Relaxed structures: SrTiO3/NaSbO3 on CaTiO3(001)

Each layer is strained to the substrate's lattice, and an alloy is one ordered cell. In a superlattice, the layers' middles were held while the interfaces relaxed.

Bulk SrTiO3, strained in its (001) plane, started from a⁻a⁻c⁺ tilts (SrTiO3), relaxed in r2SCAN:
{"group": "Pnma", "cell": {"a": 5.401, "b": 7.952, "c": 5.401}, "sites": [["O", "4c", 0, 0.25, 0.0006], ["O", "8d", 0.2246, 0.0003, 0.7246], ["Sr", "4c", 0.0002, 0.75, 0.5], ["Ti", "4a", 0, 0, 0]]}

Bulk SrTiO3, strained in its (001) plane, started from a⁻a⁻c⁻ tilts (SrTiO3), relaxed in r2SCAN:
{"group": "C2/c", "cell": {"a": 9.616, "b": 5.401, "c": 5.401, "beta": 124.17}, "sites": [["O", "4e", 0, 0.2504, 0.75], ["O", "8f", 0.2498, 0.0318, 0.718], ["Sr", "4e", 0, 0.25, 0.25], ["Ti", "4c", 0.25, 0.25, 0]]}

A superlattice of the two layers (11 Na, 72 O, 11 Sb, 13 Sr and 13 Ti atoms), relaxed in r2SCAN:
120
Lattice="5.401 0 0 0 5.401 0 0 -0.0013 47.0185" pbc="T T T"
Sb 0.014 5.369 0.021
O 3.839 1.122 0.128
Ti 2.678 2.671 0.094
O 4.264 3.798 0.135
O 0.413 0.092 1.944
Na 5.391 2.54 1.861
O 2.348 2.762 1.931
Na 2.726 5.233 1.856
O 3.769 1.061 3.527
O 4.332 3.768 3.518
Sb 2.706 2.691 3.86
Sb 5.394 5.393 3.865
O 1.08 1.6 4.188
O 1.616 4.299 4.184
Na 2.662 0.201 5.766
O 3.17 2.57 5.778
Na 0.038 2.902 5.768
O 4.93 5.266 5.781
O 1.085 1.607 7.352
O 1.616 4.308 7.352
Sb 0 0 7.694
Sb 2.7 2.7 7.694
O 3.785 1.093 8.037
O 4.316 3.794 8.037
O 0.467 0.125 9.618
Na 5.365 2.495 9.618
O 2.234 2.826 9.618
Na 2.737 5.195 9.618
O 3.785 1.093 11.199
O 4.316 3.794 11.199
Sb 0 0 11.541
Sb 2.7 2.7 11.541
O 1.085 1.607 11.884
O 1.616 4.308 11.884
Na 2.664 0.206 13.465
O 3.167 2.575 13.465
Na 0.036 2.906 13.465
O 4.934 5.276 13.465
O 1.082 1.611 15.038
O 1.618 4.313 15.07
Sb 5.396 0.005 15.383
Sb 2.703 2.698 15.383
O 3.777 1.087 15.719
O 4.319 3.792 15.728
O 0.427 0.168 17.307
Na 5.385 2.515 17.305
O 2.26 2.772 17.306
Na 2.72 5.206 17.314
O 4.327 3.78 18.9
O 3.744 1.045 19.022
Sb 2.699 2.701 19.235
Sb 0.006 5.392 19.232
O 1.66 4.354 19.416
O 1.074 1.626 19.592
O 2.988 2.739 21.176
O 5.187 5.281 21.178
Sr 2.678 0.078 21.371
Na 5.389 2.775 21.433
O 1.272 1.441 23.062
O 1.429 4.145 23.147
Ti 5.389 0.02 23.194
Ti 2.708 2.729 23.195
O 3.966 1.281 23.291
O 4.102 4.011 23.334
Sr 5.397 2.71 25.133
O 0.093 0.036 25.16
Sr 2.703 0.007 25.164
O 2.61 2.682 25.161
Ti 0.008 0.006 27.141
O 4.213 1.513 27.111
Ti 2.693 2.701 27.141
O 3.895 4.21 27.096
O 1.52 1.185 27.195
O 1.187 3.888 27.165
O 2.723 2.711 29.124
Sr 5.4 2.696 29.118
Sr 2.706 5.394 29.123
O 5.378 5.399 29.125
Ti 0 -0.001 31.105
O 3.879 1.178 31.107
O 1.179 1.521 31.104
Ti 2.7 2.7 31.105
O 4.222 3.879 31.107
O 1.522 4.222 31.104
O 0.002 -0.001 33.094
Sr 2.7 -0.001 33.094
Sr 0 2.7 33.094
O 2.698 2.7 33.094
Ti 0 -0.001 35.084
O 1.522 1.178 35.085
O 4.222 1.521 35.082
Ti 2.7 2.7 35.084
O 1.179 3.878 35.085
O 3.879 4.222 35.082
Sr 2.701 -0.001 37.073
O 5.399 -0.001 37.073
Sr 0 2.7 37.073
O 2.703 2.7 37.073
Ti 0.005 0.003 39.019
O 1.177 1.519 39.04
O 1.517 4.227 39.041
O 3.89 1.184 39.07
Ti 2.697 2.703 39.085
O 4.221 3.892 39.072
O 0.049 0.001 41.049
Sr 2.699 0.01 41.035
Sr 0.004 2.709 41.036
O 2.656 2.699 41.02
Ti 5.394 0.004 42.957
O 4.194 1.493 42.956
O 3.912 4.2 42.95
O 1.473 1.227 43.076
Ti 2.714 2.707 43.086
O 1.22 3.932 43.073
Sr 2.695 0.022 44.96
Sr 0.001 2.714 44.963
O 2.835 2.69 44.985
O 5.243 5.375 45.039
O 1.182 1.514 46.783
O 1.556 4.2 46.788
